Relaxed structures: Rb2LiRhH6

One point defect at a time was put into Rb2LiRhH6: Li vacancy; Rh vacancy. The perfect cell has 60 atoms. Its lattice was held, and the atoms relaxed.

Rb2LiRhH6 (P-3m1), relaxed in r2SCAN:
{"group": "P-3m1", "cell": {"a": 5.963, "c": 4.897}, "sites": [["H", "6i", 0.1316, 0.2631, 0.3013], ["Li", "1a", 0, 0, 0], ["Rb", "2d", "1/3", "2/3", 0.7408], ["Rh", "1b", 0, 0, 0.5]]}

Rb2LiRhH6 (P-3m1), relaxed in PBEsol:
{"group": "P-3m1", "cell": {"a": 5.912, "c": 4.896}, "sites": [["H", "6i", 0.1327, 0.2654, 0.6981], ["Li", "1a", 0, 0, 0], ["Rb", "2d", "1/3", "2/3", 0.2646], ["Rh", "1b", 0, 0, 0.5]]}

Rb2LiRhH6 (P-3m1), relaxed in r2SCAN+rVV10:
{"group": "P-3m1", "cell": {"a": 5.893, "c": 4.855}, "sites": [["H", "6i", 0.1334, 0.2668, 0.6998], ["Li", "1a", 0, 0, 0], ["Rb", "2d", "1/3", "2/3", 0.2499], ["Rh", "1b", 0, 0, 0.5]]}

A neutral Li vacancy in Rb2LiRhH6 (P-3m1), 60-atom cell, spin-polarized, relaxed in r2SCAN:
{"group": "P-31m", "cell": {"a": 10.328, "c": 9.795}, "sites": [["H", "6k", 0, 0.1299, 0.347], ["H", "6k", 0, 0.1411, 0.8354], ["H", "12l", 0.2011, 0.5358, 0.8496], ["H", "12l", 0.2022, 0.5341, 0.3488], ["Li", "1b", 0, 0, 0.5], ["Li", "2c", "1/3", "2/3", 0], ["Li", "2d", "1/3", "2/3", 0.5], ["Rb", "6k", 0, 0.3284, 0.1208], ["Rb", "6k", 0, 0.3375, 0.6287], ["Rh", "2e", 0, 0, 0.2442], ["Rh", "4h", "1/3", "2/3", 0.2496]]}

A neutral Li vacancy in Rb2LiRhH6 (P-3m1), 60-atom cell, spin-polarized, relaxed in PBEsol:
{"group": "P-31m", "cell": {"a": 10.24, "c": 9.791}, "sites": [["H", "6k", 0, 0.1313, 0.6537], ["H", "6k", 0, 0.143, 0.1662], ["H", "12l", 0.1999, 0.5346, 0.1507], ["H", "12l", 0.201, 0.5329, 0.6516], ["Li", "1b", 0, 0, 0.5], ["Li", "2c", "1/3", "2/3", 0], ["Li", "2d", "1/3", "2/3", 0.5], ["Rb", "6k", 0, 0.3284, 0.8765], ["Rb", "6k", 0, 0.3379, 0.3687], ["Rh", "2e", 0, 0, 0.2444], ["Rh", "4h", "1/3", "2/3", 0.2496]]}

A neutral Li vacancy in Rb2LiRhH6 (P-3m1), 60-atom cell, spin-polarized, relaxed in r2SCAN+rVV10:
{"group": "P-31m", "cell": {"a": 10.207, "c": 9.71}, "sites": [["H", "6k", 0, 0.1317, 0.6536], ["H", "6k", 0, 0.1428, 0.1625], ["H", "12l", 0.1992, 0.5339, 0.1498], ["H", "12l", 0.2003, 0.5323, 0.6508], ["Li", "1b", 0, 0, 0.5], ["Li", "2c", "1/3", "2/3", 0], ["Li", "2d", "1/3", "2/3", 0.5], ["Rb", "6k", 0, 0.3287, 0.8839], ["Rb", "6k", 0, 0.3371, 0.3753], ["Rh", "2e", 0, 0, 0.2427], ["Rh", "4h", "1/3", "2/3", 0.2496]]}

A neutral Rh vacancy in Rb2LiRhH6 (P-3m1), 60-atom cell, spin-polarized, relaxed in r2SCAN:
{"group": "P-31m", "cell": {"a": 10.328, "c": 9.795}, "sites": [["H", "6k", 0, 0.1302, 0.62], ["H", "6k", 0, 0.1309, 0.1003], ["H", "12l", 0.2017, 0.5351, 0.5993], ["H", "12l", 0.2018, 0.5352, 0.0995], ["Li", "2e", 0, 0, 0.2482], ["Li", "4h", "1/3", "2/3", 0.2497], ["Rb", "6k", 0, 0.3307, 0.3817], ["Rb", "6k", 0, 0.333, 0.8806], ["Rh", "1a", 0, 0, 0], ["Rh", "2c", "1/3", "2/3", 0], ["Rh", "2d", "1/3", "2/3", 0.5]]}

A neutral Rh vacancy in Rb2LiRhH6 (P-3m1), 60-atom cell, spin-polarized, relaxed in PBEsol:
{"group": "P-31m", "cell": {"a": 10.24, "c": 9.791}, "sites": [["H", "6k", 0, 0.1201, 0.8876], ["H", "6k", 0, 0.1319, 0.3997], ["H", "12l", 0.2005, 0.534, 0.901], ["H", "12l", 0.2007, 0.534, 0.4009], ["Li", "2e", 0, 0, 0.2518], ["Li", "4h", "1/3", "2/3", 0.2504], ["Rb", "6k", 0, 0.3286, 0.1146], ["Rb", "6k", 0, 0.3332, 0.6178], ["Rh", "1b", 0, 0, 0.5], ["Rh", "2c", "1/3", "2/3", 0], ["Rh", "2d", "1/3", "2/3", 0.5]]}

A neutral Rh vacancy in Rb2LiRhH6 (P-3m1), 60-atom cell, spin-polarized, relaxed in r2SCAN+rVV10:
{"group": "P-31m", "cell": {"a": 10.207, "c": 9.71}, "sites": [["H", "6k", 0, 0.1314, 0.8818], ["H", "6k", 0, 0.1326, 0.3989], ["H", "12l", 0.1999, 0.5333, 0.9001], ["H", "12l", 0.2, 0.5333, 0.3999], ["Li", "2e", 0, 0, 0.2502], ["Li", "4h", "1/3", "2/3", 0.2503], ["Rb", "6k", 0, 0.3307, 0.1225], ["Rb", "6k", 0, 0.3333, 0.6231], ["Rh", "1b", 0, 0, 0.5], ["Rh", "2c", "1/3", "2/3", 0], ["Rh", "2d", "1/3", "2/3", 0.5]]}
